Relaxed structures from a DFT study of the etch step (*Si)GeH3 + HF(g) + H2O(g) → *SiH + GeH3F(g) + H2O(g) (HF breaking the last Ge-Si back bond, with H2O as the proton's relay) on Si(111), with one H on each top Si atom

They can include metastable forms, forms that only their symmetry keeps from distorting, and reference structures, such as a clean host or a free molecule. Many lattices were held, and may come from another functional. Learned potentials proposed many of the starting structures, and made any amorphous part.

A slab (1 F, 1 Ge, 23 H, 1 O and 54 Si atoms), relaxed in r2SCAN+rVV10 with the first 27 atoms held:
80
Lattice="11.531 0 0 -5.7655 9.9861 0 0 0 27.5" pbc="T T F"
H 1.922 1.11 6
H 5.765 1.11 6
H 9.609 1.11 6
H 0 4.438 6
H 3.844 4.438 6
H 7.687 4.438 6
H -1.922 7.767 6
H 1.922 7.767 6
H 5.766 7.767 6
Si 1.922 1.11 7.496
Si 5.765 1.11 7.496
Si 9.609 1.11 7.496
Si 0 4.438 7.496
Si 3.844 4.438 7.496
Si 7.687 4.438 7.496
Si -1.922 7.767 7.496
Si 1.922 7.767 7.496
Si 5.766 7.767 7.496
Si 0 0 8.28
Si 3.844 0 8.28
Si 7.687 0 8.28
Si -1.922 3.329 8.28
Si 1.922 3.329 8.28
Si 5.766 3.329 8.28
Si -3.844 6.657 8.28
Si 0 6.657 8.28
Si 3.844 6.657 8.28
Si 0 0.002 10.628
Si 3.844 0.001 10.625
Si 7.687 0.002 10.629
Si -1.922 3.33 10.629
Si 1.924 3.328 10.628
Si 5.763 3.329 10.629
Si 0.001 6.657 10.627
Si 3.846 6.656 10.629
Si 7.686 6.656 10.626
Si 0.001 2.221 11.414
Si 3.844 2.216 11.418
Si 7.686 2.221 11.416
Si -1.921 5.55 11.413
Si 1.923 5.548 11.412
Si 5.767 5.546 11.418
Si -3.842 8.875 11.406
Si 0 8.877 11.411
Si 3.843 8.876 11.411
Si 0.008 2.222 13.766
Si 3.844 2.224 13.77
Si 7.683 2.226 13.768
Si -1.922 5.548 13.762
Si 1.928 5.537 13.761
Si 5.764 5.547 13.77
Si -3.842 8.876 13.752
Si -0.006 8.881 13.761
Si 3.852 8.874 13.762
Si 1.925 1.103 14.529
Si 5.766 1.11 14.532
Si 9.611 1.112 14.511
Si 0.001 4.441 14.527
Si 3.848 4.44 14.547
Si 7.69 4.443 14.537
Si -1.924 7.766 14.526
Si 1.92 7.765 14.501
Si 5.775 7.767 14.524
H 1.909 1.077 16.023
H 5.773 1.101 16.028
H 9.612 1.116 16.013
H 0.003 4.444 16.023
H 7.705 4.437 16.03
H -1.928 7.771 16.021
H 1.895 7.766 16.004
H 5.784 7.773 16.016
Ge 3.81 4.4 16.926
H 2.871 3.275 17.366
H 3.119 8.385 17.367
H 5.202 4.143 17.489
H 3.27 5.718 17.478
H 4.034 9.584 17.621
O 3.75 8.746 18.004
H 4.971 7.69 18.267
F 5.674 7.056 18.362

A slab (1 F, 1 Ge, 23 H, 1 O and 54 Si atoms), relaxed in r2SCAN+rVV10 with the first 27 atoms held:
80
Lattice="11.531 0 0 -5.7655 9.9861 0 0 0 27.5" pbc="T T F"
H 1.922 1.11 6
H 5.765 1.11 6
H 9.609 1.11 6
H 0 4.438 6
H 3.844 4.438 6
H 7.687 4.438 6
H -1.922 7.767 6
H 1.922 7.767 6
H 5.766 7.767 6
Si 1.922 1.11 7.496
Si 5.765 1.11 7.496
Si 9.609 1.11 7.496
Si 0 4.438 7.496
Si 3.844 4.438 7.496
Si 7.687 4.438 7.496
Si -1.922 7.767 7.496
Si 1.922 7.767 7.496
Si 5.766 7.767 7.496
Si 0 0 8.28
Si 3.844 0 8.28
Si 7.687 0 8.28
Si -1.922 3.329 8.28
Si 1.922 3.329 8.28
Si 5.766 3.329 8.28
Si -3.844 6.657 8.28
Si 0 6.657 8.28
Si 3.844 6.657 8.28
Si 0 0.003 10.629
Si 3.844 0.014 10.63
Si 7.687 0.002 10.629
Si -1.921 3.328 10.628
Si 1.93 3.328 10.63
Si 5.758 3.327 10.629
Si 3.844 6.646 10.627
Si 0.005 6.652 10.626
Si 7.681 6.652 10.625
Si 0.004 2.222 11.416
Si 7.686 2.222 11.413
Si 1.923 5.543 11.422
Si 5.765 5.542 11.42
Si -1.923 5.551 11.402
Si -3.839 8.874 11.397
Si -0.003 8.874 11.4
Si 3.845 8.869 11.405
Si 3.844 2.224 11.451
Si -1.926 5.54 13.748
Si -3.825 8.889 13.746
Si 0.006 2.223 13.772
Si 7.684 2.224 13.765
Si 3.845 2.322 13.812
Si 2.005 5.477 13.77
Si 5.687 5.477 13.768
Si -0.016 8.894 13.751
Si 3.845 8.879 13.763
Si 1.906 7.728 14.434
Si 5.786 7.727 14.43
Si 1.943 1.121 14.514
Si 5.75 1.128 14.517
Si 9.609 1.114 14.522
Si 0.014 4.456 14.503
Si 7.67 4.451 14.511
Si -1.92 7.756 14.512
Si 3.848 4.458 14.835
H 1.902 1.062 16.014
H 5.801 1.091 16.015
H 9.608 1.097 16.02
H 7.686 4.448 16.009
H -0.021 4.464 16.001
H 1.87 7.748 15.963
H 5.827 7.744 15.959
H -1.923 7.766 16.01
H 3.058 7.206 16.701
H 4.661 7.173 16.7
H 4.135 2.367 17.242
H 1.785 3.452 17.178
O 3.856 7.011 17.276
H 3.829 6.02 17.589
Ge 3.063 3.175 17.937
F 3.77 4.808 18.331
H 2.821 2.752 19.387

A slab (1 F, 1 Ge, 23 H, 1 O and 54 Si atoms), relaxed in r2SCAN+rVV10 with the first 27 atoms held:
80
Lattice="11.531 0 0 -5.7655 9.9861 0 0 0 27.5" pbc="T T F"
H 1.922 1.11 6
H 5.765 1.11 6
H 9.609 1.11 6
H 0 4.438 6
H 3.844 4.438 6
H 7.687 4.438 6
H -1.922 7.767 6
H 1.922 7.767 6
H 5.766 7.767 6
Si 1.922 1.11 7.496
Si 5.765 1.11 7.496
Si 9.609 1.11 7.496
Si 0 4.438 7.496
Si 3.844 4.438 7.496
Si 7.687 4.438 7.496
Si -1.922 7.767 7.496
Si 1.922 7.767 7.496
Si 5.766 7.767 7.496
Si 0 0 8.28
Si 3.844 0 8.28
Si 7.687 0 8.28
Si -1.922 3.329 8.28
Si 1.922 3.329 8.28
Si 5.766 3.329 8.28
Si -3.844 6.657 8.28
Si 0 6.657 8.28
Si 3.844 6.657 8.28
Si 3.846 0.002 10.623
Si 7.69 0 10.628
Si 11.527 0 10.627
Si -1.922 3.329 10.628
Si 1.923 3.331 10.63
Si 5.764 3.331 10.631
Si 0.003 6.655 10.627
Si 3.843 6.657 10.631
Si 7.685 6.655 10.624
Si 0.001 2.22 11.412
Si 3.843 2.217 11.417
Si 7.687 2.22 11.412
Si -1.922 5.549 11.409
Si 1.924 5.548 11.426
Si 5.765 5.55 11.421
Si -3.842 8.876 11.394
Si 0.001 8.876 11.403
Si 3.844 8.875 11.423
Si -3.84 8.869 13.735
Si 0.008 8.873 13.748
Si -0.003 2.221 13.763
Si 3.846 2.218 13.771
Si 7.69 2.22 13.761
Si -1.924 5.549 13.758
Si 1.924 5.553 13.781
Si 5.767 5.55 13.776
Si 3.842 8.873 13.779
Si 1.918 1.095 14.503
Si 5.772 1.101 14.517
Si 9.61 1.11 14.526
Si -0.003 4.441 14.523
Si 3.847 4.437 14.53
Si 7.69 4.437 14.526
Si -1.917 7.771 14.51
Si 1.918 7.771 14.545
Si 5.777 7.775 14.522
H 1.893 1.045 16.001
H 5.789 1.091 16.013
H 9.611 1.123 16.022
H -0.029 4.441 16.018
H 3.869 4.423 16.02
H 7.697 4.431 16.022
H -1.923 7.78 16.006
H 1.883 7.794 16.034
H 5.844 7.819 16.013
H 3.93 2.103 17.439
H 1.683 3.305 17.398
O 3.847 6.672 17.544
H 4.698 7.034 17.806
H 3.751 5.873 18.084
Ge 2.829 2.774 18.242
F 3.581 4.214 18.935
H 2.375 1.968 19.451

A slab (1 F, 1 Ge, 23 H, 1 O and 54 Si atoms), relaxed in r2SCAN+rVV10 with the first 27 atoms held:
80
Lattice="11.531 0 0 -5.7655 9.9861 0 0 0 27.5" pbc="T T F"
H 1.922 1.11 6
H 5.765 1.11 6
H 9.609 1.11 6
H 0 4.438 6
H 3.844 4.438 6
H 7.687 4.438 6
H -1.922 7.767 6
H 1.922 7.767 6
H 5.766 7.767 6
Si 1.922 1.11 7.496
Si 5.765 1.11 7.496
Si 9.609 1.11 7.496
Si 0 4.438 7.496
Si 3.844 4.438 7.496
Si 7.687 4.438 7.496
Si -1.922 7.767 7.496
Si 1.922 7.767 7.496
Si 5.766 7.767 7.496
Si 0 0 8.28
Si 3.844 0 8.28
Si 7.687 0 8.28
Si -1.922 3.329 8.28
Si 1.922 3.329 8.28
Si 5.766 3.329 8.28
Si -3.844 6.657 8.28
Si 0 6.657 8.28
Si 3.844 6.657 8.28
Si 0.001 0.003 10.628
Si 3.845 -0.001 10.627
Si 7.687 0.005 10.629
Si 1.921 3.328 10.629
Si 5.77 3.326 10.63
Si 9.608 3.329 10.633
Si -3.84 6.655 10.627
Si -0.004 6.657 10.628
Si 3.845 6.658 10.62
Si -0.001 2.221 11.425
Si 3.845 2.218 11.412
Si 7.69 2.22 11.434
Si -1.922 5.546 11.427
Si 5.765 5.549 11.402
Si 1.924 5.55 11.399
Si -3.843 8.875 11.407
Si 0.002 8.877 11.413
Si 3.844 8.875 11.401
Si 5.77 5.547 13.746
Si 1.925 5.55 13.742
Si 3.845 8.874 13.745
Si -0.007 2.225 13.784
Si 3.853 2.222 13.764
Si 7.691 2.226 13.795
Si -1.927 5.545 13.783
Si -3.842 8.866 13.756
Si 0.001 8.876 13.762
Si 1.927 1.103 14.502
Si 5.769 1.104 14.536
Si 9.609 1.092 14.537
Si 3.845 4.445 14.516
Si 0.011 4.452 14.53
Si -1.918 7.767 14.53
Si 1.927 7.766 14.515
Si 5.762 7.764 14.513
Si 7.677 4.448 14.552
H 9.622 1.011 16.027
H 1.95 1.071 16.005
H 5.752 1.092 16.031
H 0.067 4.499 16.02
H 7.616 4.494 16.038
H -1.924 7.782 16.024
H 1.93 7.762 16.01
H 5.764 7.771 16.009
Ge 3.854 4.455 16.894
H 0.506 1.655 17.212
F 9.506 3.356 17.189
H 2.628 3.693 17.421
H -1.215 2.932 17.471
H 5.088 3.76 17.462
H 3.776 5.873 17.456
O 0.17 2.251 17.895
H 0.865 2.914 17.995

A slab (1 F, 1 Ge, 23 H, 1 O and 54 Si atoms), relaxed in r2SCAN+rVV10 with the first 27 atoms held:
80
Lattice="11.531 0 0 -5.7655 9.9861 0 0 0 27.5" pbc="T T F"
H 1.922 1.11 6
H 5.765 1.11 6
H 9.609 1.11 6
H 0 4.438 6
H 3.844 4.438 6
H 7.687 4.438 6
H -1.922 7.767 6
H 1.922 7.767 6
H 5.766 7.767 6
Si 1.922 1.11 7.496
Si 5.765 1.11 7.496
Si 9.609 1.11 7.496
Si 0 4.438 7.496
Si 3.844 4.438 7.496
Si 7.687 4.438 7.496
Si -1.922 7.767 7.496
Si 1.922 7.767 7.496
Si 5.766 7.767 7.496
Si 0 0 8.28
Si 3.844 0 8.28
Si 7.687 0 8.28
Si -1.922 3.329 8.28
Si 1.922 3.329 8.28
Si 5.766 3.329 8.28
Si -3.844 6.657 8.28
Si 0 6.657 8.28
Si 3.844 6.657 8.28
Si 7.686 0 10.625
Si -1.921 3.326 10.627
Si 1.922 3.328 10.628
Si 5.765 3.328 10.627
Si -3.842 6.665 10.629
Si 0.001 6.658 10.627
Si 3.843 6.657 10.627
Si -5.759 9.983 10.629
Si -1.925 9.984 10.63
Si 0.001 2.217 11.413
Si 3.845 2.218 11.414
Si 7.687 2.218 11.41
Si -1.922 5.546 11.405
Si 1.922 5.547 11.413
Si 5.769 5.549 11.406
Si -3.841 8.878 11.44
Si 0 8.877 11.413
Si 3.843 8.879 11.405
Si 0.005 2.215 13.762
Si 3.84 2.214 13.764
Si 7.686 2.208 13.761
Si -1.916 5.55 13.752
Si 1.92 5.548 13.764
Si 5.761 5.554 13.754
Si -3.842 8.88 13.802
Si -0.002 8.873 13.763
Si 3.838 8.878 13.75
Si 5.763 1.105 14.528
Si 9.614 1.107 14.522
Si -0.002 4.432 14.523
Si 3.845 4.437 14.52
Si 7.688 4.435 14.494
Si -1.915 7.759 14.537
Si 1.923 7.768 14.523
Si 5.752 7.771 14.522
Si 1.922 1.118 14.552
H 5.773 1.101 16.023
H 9.609 1.102 16.017
H 1.924 1.164 16.042
H -0.018 4.437 16.018
H 7.696 4.415 15.998
H -1.873 7.724 16.028
H 1.93 7.769 16.019
H 5.694 7.766 16.011
Ge 3.895 4.481 16.899
H 7.671 5.829 17.35
H 4.409 5.853 17.368
F -3.857 8.895 17.415
H 4.852 3.428 17.457
H 2.518 4.284 17.526
H -3.99 7.979 17.653
H 6.321 6.237 17.939
O 7.267 6.428 17.992

A slab (1 F, 1 Ge, 23 H, 1 O and 54 Si atoms), relaxed in r2SCAN+rVV10 with the first 27 atoms held:
80
Lattice="11.531 0 0 -5.7655 9.9861 0 0 0 27.5" pbc="T T F"
H 1.922 1.11 6
H 5.765 1.11 6
H 9.609 1.11 6
H 0 4.438 6
H 3.844 4.438 6
H 7.687 4.438 6
H -1.922 7.767 6
H 1.922 7.767 6
H 5.766 7.767 6
Si 1.922 1.11 7.496
Si 5.765 1.11 7.496
Si 9.609 1.11 7.496
Si 0 4.438 7.496
Si 3.844 4.438 7.496
Si 7.687 4.438 7.496
Si -1.922 7.767 7.496
Si 1.922 7.767 7.496
Si 5.766 7.767 7.496
Si 0 0 8.28
Si 3.844 0 8.28
Si 7.687 0 8.28
Si -1.922 3.329 8.28
Si 1.922 3.329 8.28
Si 5.766 3.329 8.28
Si -3.844 6.657 8.28
Si 0 6.657 8.28
Si 3.844 6.657 8.28
Si 3.845 0.002 10.627
Si 7.689 0.001 10.628
Si 1.924 3.328 10.628
Si 5.766 3.33 10.629
Si 9.608 3.327 10.629
Si -3.844 6.657 10.628
Si 0.001 6.657 10.627
Si 3.844 6.657 10.628
Si -5.765 9.984 10.625
Si 0.002 2.216 11.408
Si 3.846 2.219 11.417
Si 7.687 2.219 11.418
Si -1.922 5.547 11.412
Si 1.922 5.547 11.412
Si 5.767 5.548 11.417
Si -3.841 8.877 11.411
Si 0.001 8.877 11.408
Si 3.846 8.876 11.414
Si 0.001 2.205 13.758
Si 3.848 2.227 13.769
Si 7.689 2.218 13.771
Si -1.926 5.543 13.764
Si 1.935 5.55 13.761
Si 5.76 5.548 13.768
Si -3.849 8.88 13.761
Si 0.01 8.879 13.757
Si 3.846 8.876 13.764
Si 1.929 1.111 14.528
Si 5.766 1.107 14.53
Si 9.61 1.106 14.531
Si 0.006 4.43 14.496
Si 7.682 4.438 14.532
Si -1.918 7.771 14.503
Si 1.926 7.767 14.529
Si 5.766 7.767 14.532
Si 3.845 4.44 14.553
H 1.922 1.108 16.023
H 5.772 1.087 16.025
H 9.618 1.107 16.026
H -0.01 4.392 15.997
H 7.69 4.444 16.028
H -1.933 7.783 16.005
H 1.931 7.77 16.021
H 5.775 7.781 16.025
Ge 3.839 4.484 16.934
H 2.415 4.274 17.449
H -0.026 5.699 17.367
H 4.362 5.822 17.437
H -0.667 7.089 17.396
H 4.72 3.354 17.466
O -0.108 6.493 17.912
H 1.346 7.103 18.297
F 2.219 7.442 18.468

A slab (1 F, 1 Ge, 23 H, 1 O and 54 Si atoms), relaxed in r2SCAN+rVV10 with the first 27 atoms held:
80
Lattice="11.531 0 0 -5.7655 9.9861 0 0 0 27.5" pbc="T T F"
H 1.922 1.11 6
H 5.765 1.11 6
H 9.609 1.11 6
H 0 4.438 6
H 3.844 4.438 6
H 7.687 4.438 6
H -1.922 7.767 6
H 1.922 7.767 6
H 5.766 7.767 6
Si 1.922 1.11 7.496
Si 5.765 1.11 7.496
Si 9.609 1.11 7.496
Si 0 4.438 7.496
Si 3.844 4.438 7.496
Si 7.687 4.438 7.496
Si -1.922 7.767 7.496
Si 1.922 7.767 7.496
Si 5.766 7.767 7.496
Si 0 0 8.28
Si 3.844 0 8.28
Si 7.687 0 8.28
Si -1.922 3.329 8.28
Si 1.922 3.329 8.28
Si 5.766 3.329 8.28
Si -3.844 6.657 8.28
Si 0 6.657 8.28
Si 3.844 6.657 8.28
Si 0.001 -0.001 10.628
Si 3.843 0 10.626
Si 7.687 0 10.628
Si -1.921 3.328 10.628
Si 1.922 3.328 10.628
Si 5.764 3.329 10.628
Si -3.842 6.658 10.627
Si 0.002 6.656 10.627
Si 3.843 6.657 10.628
Si 0 2.218 11.415
Si 3.843 2.218 11.413
Si 7.688 2.219 11.413
Si -1.92 5.547 11.41
Si 1.923 5.546 11.416
Si 5.768 5.549 11.411
Si -3.843 8.876 11.413
Si -0.001 8.875 11.409
Si 3.844 8.877 11.414
Si 0.007 2.218 13.768
Si 3.843 2.221 13.761
Si 7.679 2.214 13.765
Si 1.93 5.542 13.768
Si 5.756 5.548 13.76
Si -1.914 5.551 13.76
Si -3.841 8.875 13.763
Si -0.001 8.874 13.756
Si 3.842 8.869 13.766
Si 1.927 1.106 14.532
Si 5.758 1.102 14.523
Si 9.609 1.107 14.513
Si 0.003 4.437 14.528
Si 3.847 4.432 14.546
Si 7.689 4.443 14.504
Si -1.919 7.767 14.527
Si 1.917 7.764 14.526
Si 5.769 7.766 14.527
H 1.925 1.1 16.026
H 5.748 1.093 16.014
H 9.61 1.104 16.017
H -0.003 4.438 16.024
H 7.706 4.468 16.006
H -1.916 7.765 16.021
H 1.912 7.777 16.02
H 5.769 7.764 16.022
Ge 3.905 4.452 16.925
H 7.57 3.132 17.425
H 5.312 4.092 17.395
H 3.578 5.859 17.424
H 2.908 3.459 17.509
H 8.227 1.755 17.557
O 7.622 2.359 18.003
H 6.151 1.738 18.316
F 5.278 1.384 18.445
